Relaxed structures: Mn2Pd3Au6

In Mn2Pd3Au6, a fraction x of the Au atoms was replaced by Ag. Every composition used one cell of 11 atoms with 6 of these sites, and the atoms and the lattice relaxed.

Mn2Pd3Au6 (C2/m), spin-polarized, relaxed in PBEsol:
{"group": "C2/m", "cell": {"a": 8.944, "b": 3.949, "c": 10.164, "beta": 105.46}, "sites": [["Au", "4i", 0.0441, 0.5, 0.8164], ["Au", "4i", 0.1369, 0.5, 0.4549], ["Au", "4i", 0.2253, 0.5, 0.0955], ["Mn", "4i", 0.1826, 0, 0.2759], ["Pd", "2a", 0, 0, 0], ["Pd", "4i", 0.0927, 0, 0.638]]}

Mn2Pd3Au6 (C2/m), spin-polarized, relaxed in r2SCAN:
{"group": "C2/m", "cell": {"a": 9.043, "b": 4.005, "c": 10.284, "beta": 105.49}, "sites": [["Au", "4i", 0.0442, 0.5, 0.8166], ["Au", "4i", 0.1364, 0.5, 0.4556], ["Au", "4i", 0.2255, 0.5, 0.0954], ["Mn", "4i", 0.1821, 0, 0.2756], ["Pd", "2a", 0, 0, 0], ["Pd", "4i", 0.0928, 0, 0.6383]]}

Mn2Pd3AgAu5 (Cm), spin-polarized, relaxed in r2SCAN:
{"group": "Cm", "cell": {"a": 8.997, "b": 4.015, "c": 10.304, "beta": 105.65}, "sites": [["Ag", "2a", 0.2273, 0.5, 0.0921], ["Au", "2a", 0.0449, 0.5, 0.8167], ["Au", "2a", 0.1348, 0.5, 0.4553], ["Au", "2a", 0.2758, 0, 0.9058], ["Au", "2a", 0.3631, 0, 0.5445], ["Au", "2a", 0.456, 0, 0.1826], ["Mn", "2a", 0.1801, 0, 0.2779], ["Mn", "2a", 0.3181, 0.5, 0.7246], ["Pd", "2a", 0.0028, 0, 0.0015], ["Pd", "2a", 0.0929, 0, 0.6389], ["Pd", "2a", 0.404, 0.5, 0.3601]]}

Mn2Pd3Ag4Au2 (C2/m), spin-polarized, relaxed in r2SCAN:
{"group": "C2/m", "cell": {"a": 8.878, "b": 4.021, "c": 10.434, "beta": 106.53}, "sites": [["Ag", "4i", 0.1361, 0.5, 0.4578], ["Ag", "4i", 0.227, 0.5, 0.0908], ["Au", "4i", 0.041, 0.5, 0.8151], ["Mn", "4i", 0.1819, 0, 0.2726], ["Pd", "2a", 0, 0, 0], ["Pd", "4i", 0.0954, 0, 0.64]]}

Mn2Pd3Ag5Au (Cm), spin-polarized, relaxed in r2SCAN:
{"group": "Cm", "cell": {"a": 8.942, "b": 4.026, "c": 10.331, "beta": 106.07}, "sites": [["Ag", "2a", 0.0434, 0.5, 0.8182], ["Ag", "2a", 0.1368, 0.5, 0.4555], ["Ag", "2a", 0.2713, 0, 0.9076], ["Ag", "2a", 0.366, 0, 0.5443], ["Ag", "2a", 0.4554, 0, 0.1825], ["Au", "2a", 0.2246, 0.5, 0.0954], ["Mn", "2a", 0.1845, 0, 0.2719], ["Mn", "2a", 0.3172, 0.5, 0.7254], ["Pd", "2a", 0.0956, 0, 0.6393], ["Pd", "2a", 0.4087, 0.5, 0.3617], ["Pd", "2a", 0.4964, 0.5, 0.9981]]}

Mn2Pd3Ag6 (C2/m), spin-polarized, relaxed in r2SCAN:
{"group": "C2/m", "cell": {"a": 8.892, "b": 4.037, "c": 10.365, "beta": 106.4}, "sites": [["Ag", "4i", 0.0442, 0.5, 0.818], ["Ag", "4i", 0.1349, 0.5, 0.4556], ["Ag", "4i", 0.2265, 0.5, 0.092], ["Mn", "4i", 0.1825, 0, 0.2745], ["Pd", "2a", 0, 0, 0], ["Pd", "4i", 0.0953, 0, 0.6399]]}
